Relaxed surfaces of CdMnTeO6 (P312)

Miller indices refer to the conventional cell with roughly a = 5.1 Å, c = 4.7 Å. A slab's termination, or an adsorbate's site, needn't be the most stable one. Unless it was free, the lattice is the bulk crystal's, which may come from another functional.

A (0001) slab (4 Cd, 4 Mn, 24 O and 4 Te atoms, net moment 12 μB), relaxed in r2SCAN:
36
Lattice="5.0471 0 0 0 8.7419 0 0 0 24.0895" pbc="T T F"
Cd 0.002 0.002 7.881
O 2.023 8.74 8.446
O 4.068 1.745 8.499
O 1.568 6.074 8.511
O 4.032 7.009 8.457
O 1.514 2.71 8.552
O 4.426 4.316 8.571
Te 2.51 1.506 9.629
Mn 0.012 2.947 9.604
Te 0.011 5.781 9.574
Mn 2.507 7.249 9.572
O 0.884 1.55 10.646
O 3.439 6.002 10.629
O 0.912 7.187 10.592
O 3.237 8.733 10.573
O 3.467 2.769 10.691
O 0.678 4.352 10.694
Cd 2.557 4.374 12.028
Cd 5.013 0.003 12.062
O 1.639 5.921 13.443
O 4.104 7.14 13.398
O 1.846 8.723 13.395
O 4.131 1.631 13.46
O 1.612 2.816 13.497
O 4.334 4.362 13.517
Te 2.512 1.41 14.516
Mn 0.016 2.878 14.517
Te 0.013 5.877 14.46
Mn 2.512 7.317 14.486
O 1.009 7.081 15.537
O 3.145 8.687 15.519
O 0.955 1.703 15.579
O 3.539 2.638 15.633
O 0.501 4.369 15.643
O 3.503 6.116 15.591
Cd 2.522 4.373 16.209

A (0001) slab with H2O added as an adsorbate (4 Cd, 2 H, 4 Mn, 25 O and 4 Te atoms, net moment 12 μB), relaxed in r2SCAN with the first 25 atoms held:
39
Lattice="5.0471 0 0 0 8.7419 0 0 0 24.0895" pbc="T T F"
Cd 0.002 0.002 6.631
O 4.068 1.745 7.249
O 4.032 7.009 7.207
O 2.023 8.74 7.196
O 1.514 2.71 7.302
O 4.426 4.316 7.321
O 1.568 6.074 7.261
Te 0.011 5.781 8.324
Mn 2.507 7.249 8.322
Te 2.51 1.506 8.379
Mn 0.012 2.947 8.354
O 0.912 7.187 9.342
O 3.237 8.733 9.323
O 0.884 1.55 9.396
O 3.467 2.769 9.441
O 0.678 4.352 9.444
O 3.439 6.002 9.379
Cd 5.013 0.003 10.812
Cd 2.557 4.374 10.778
O 4.104 7.14 12.148
O 1.846 8.723 12.145
O 4.131 1.631 12.21
O 1.612 2.816 12.247
O 1.639 5.921 12.193
O 4.334 4.362 12.267
Te 0.015 5.871 13.216
Mn 2.509 7.313 13.238
Te 2.517 1.423 13.255
Mn 0.007 2.902 13.261
O 0.954 1.704 14.348
O 3.528 2.681 14.349
O 3.489 6.093 14.338
O 1.003 7.087 14.291
O 3.133 8.699 14.277
O 0.535 4.374 14.367
Cd 2.535 4.414 15.192
H 1.301 2.323 15.91
O 1.694 2.867 16.652
H 2.392 2.303 17.004

A (0001) slab with NH3 added as an adsorbate (4 Cd, 3 H, 4 Mn, 1 N, 24 O and 4 Te atoms, net moment 12 μB), relaxed in r2SCAN with the first 25 atoms held:
40
Lattice="5.0471 0 0 0 8.7419 0 0 0 24.0895" pbc="T T F"
Cd 0.002 0.002 6.631
O 4.068 1.745 7.249
O 4.032 7.009 7.207
O 2.023 8.74 7.196
O 1.514 2.71 7.302
O 4.426 4.316 7.321
O 1.568 6.074 7.261
Te 0.011 5.781 8.324
Mn 2.507 7.249 8.322
Te 2.51 1.506 8.379
Mn 0.012 2.947 8.354
O 0.912 7.187 9.342
O 3.237 8.733 9.323
O 0.884 1.55 9.396
O 3.467 2.769 9.441
O 0.678 4.352 9.444
O 3.439 6.002 9.379
Cd 5.013 0.003 10.812
Cd 2.557 4.374 10.778
O 4.104 7.14 12.148
O 1.846 8.723 12.145
O 4.131 1.631 12.21
O 1.612 2.816 12.247
O 1.639 5.921 12.193
O 4.334 4.362 12.267
Te 0.014 5.861 13.208
Mn 2.522 7.307 13.226
Te 2.512 1.418 13.264
Mn 0.02 2.891 13.271
O 0.956 1.704 14.337
O 3.495 6.084 14.309
O 1 7.084 14.296
O 3.136 8.686 14.279
O 3.526 2.664 14.38
O 0.537 4.368 14.372
Cd 2.541 4.331 15.2
H 1.49 6.502 16.066
N 2.039 5.934 16.731
H 2.866 6.484 16.934
H 1.513 5.802 17.584

A (0001) slab (4 Cd, 4 Mn, 24 O and 4 Te atoms, net moment 12 μB), relaxed in HSE06+D4 with the first 25 atoms held:
36
Lattice="5.0471 0 0 0 8.7419 0 0 0 24.0895" pbc="T T F"
Cd 0.002 0.002 6.631
O 4.068 1.745 7.249
O 4.032 7.009 7.207
O 2.023 8.74 7.196
O 1.514 2.71 7.302
O 4.426 4.316 7.321
O 1.568 6.074 7.261
Te 0.011 5.781 8.324
Mn 2.507 7.249 8.322
Te 2.51 1.506 8.379
Mn 0.012 2.947 8.354
O 0.912 7.187 9.342
O 3.237 8.733 9.323
O 0.884 1.55 9.396
O 3.467 2.769 9.441
O 0.678 4.352 9.444
O 3.439 6.002 9.379
Cd 5.013 0.003 10.812
Cd 2.557 4.374 10.778
O 4.104 7.14 12.148
O 1.846 8.723 12.145
O 4.131 1.631 12.21
O 1.612 2.816 12.247
O 1.639 5.921 12.193
O 4.334 4.362 12.267
Te 2.512 1.411 13.246
Te 0.014 5.876 13.19
Mn 2.511 7.318 13.221
Mn 0.016 2.878 13.251
O 3.134 8.691 14.241
O 0.96 1.706 14.297
O 3.533 2.644 14.346
O 3.505 6.109 14.306
O 1.008 7.074 14.256
O 0.511 4.373 14.355
Cd 2.523 4.375 14.926

A (0001) slab with H2O added as an adsorbate (4 Cd, 2 H, 4 Mn, 25 O and 4 Te atoms, net moment 12 μB), relaxed in HSE06+D4 with the first 25 atoms held:
39
Lattice="5.0471 0 0 0 8.7419 0 0 0 24.0895" pbc="T T F"
Cd 0.002 0.002 6.631
O 4.068 1.745 7.249
O 4.032 7.009 7.207
O 2.023 8.74 7.196
O 1.514 2.71 7.302
O 4.426 4.316 7.321
O 1.568 6.074 7.261
Te 0.011 5.781 8.324
Mn 2.507 7.249 8.322
Te 2.51 1.506 8.379
Mn 0.012 2.947 8.354
O 0.912 7.187 9.342
O 3.237 8.733 9.323
O 0.884 1.55 9.396
O 3.467 2.769 9.441
O 0.678 4.352 9.444
O 3.439 6.002 9.379
Cd 5.013 0.003 10.812
Cd 2.557 4.374 10.778
O 4.104 7.14 12.148
O 1.846 8.723 12.145
O 4.131 1.631 12.21
O 1.612 2.816 12.247
O 1.639 5.921 12.193
O 4.334 4.362 12.267
Te 2.517 1.424 13.235
Mn 0.008 2.903 13.245
Te 0.015 5.87 13.195
Mn 2.508 7.313 13.223
O 3.122 8.704 14.249
O 0.961 1.711 14.317
O 3.525 2.682 14.313
O 0.541 4.377 14.329
O 3.491 6.087 14.304
O 1.002 7.079 14.26
Cd 2.534 4.412 15.15
H 1.307 2.315 15.876
O 1.695 2.862 16.614
H 2.387 2.301 16.977

A (0001) slab with NH3 added as an adsorbate (4 Cd, 3 H, 4 Mn, 1 N, 24 O and 4 Te atoms, net moment 12 μB), relaxed in HSE06+D4 with the first 25 atoms held:
40
Lattice="5.0471 0 0 0 8.7419 0 0 0 24.0895" pbc="T T F"
Cd 0.002 0.002 6.631
O 4.068 1.745 7.249
O 4.032 7.009 7.207
O 2.023 8.74 7.196
O 1.514 2.71 7.302
O 4.426 4.316 7.321
O 1.568 6.074 7.261
Te 0.011 5.781 8.324
Mn 2.507 7.249 8.322
Te 2.51 1.506 8.379
Mn 0.012 2.947 8.354
O 0.912 7.187 9.342
O 3.237 8.733 9.323
O 0.884 1.55 9.396
O 3.467 2.769 9.441
O 0.678 4.352 9.444
O 3.439 6.002 9.379
Cd 5.013 0.003 10.812
Cd 2.557 4.374 10.778
O 4.104 7.14 12.148
O 1.846 8.723 12.145
O 4.131 1.631 12.21
O 1.612 2.816 12.247
O 1.639 5.921 12.193
O 4.334 4.362 12.267
Te 2.512 1.419 13.244
Te 0.015 5.86 13.188
Mn 2.522 7.308 13.211
Mn 0.02 2.891 13.254
O 3.127 8.69 14.25
O 0.962 1.707 14.305
O 3.522 2.666 14.346
O 0.543 4.37 14.335
O 3.5 6.082 14.276
O 1.002 7.073 14.267
Cd 2.541 4.334 15.157
H 1.494 6.496 16.025
N 2.037 5.925 16.691
H 2.86 6.473 16.907
H 1.501 5.785 17.536
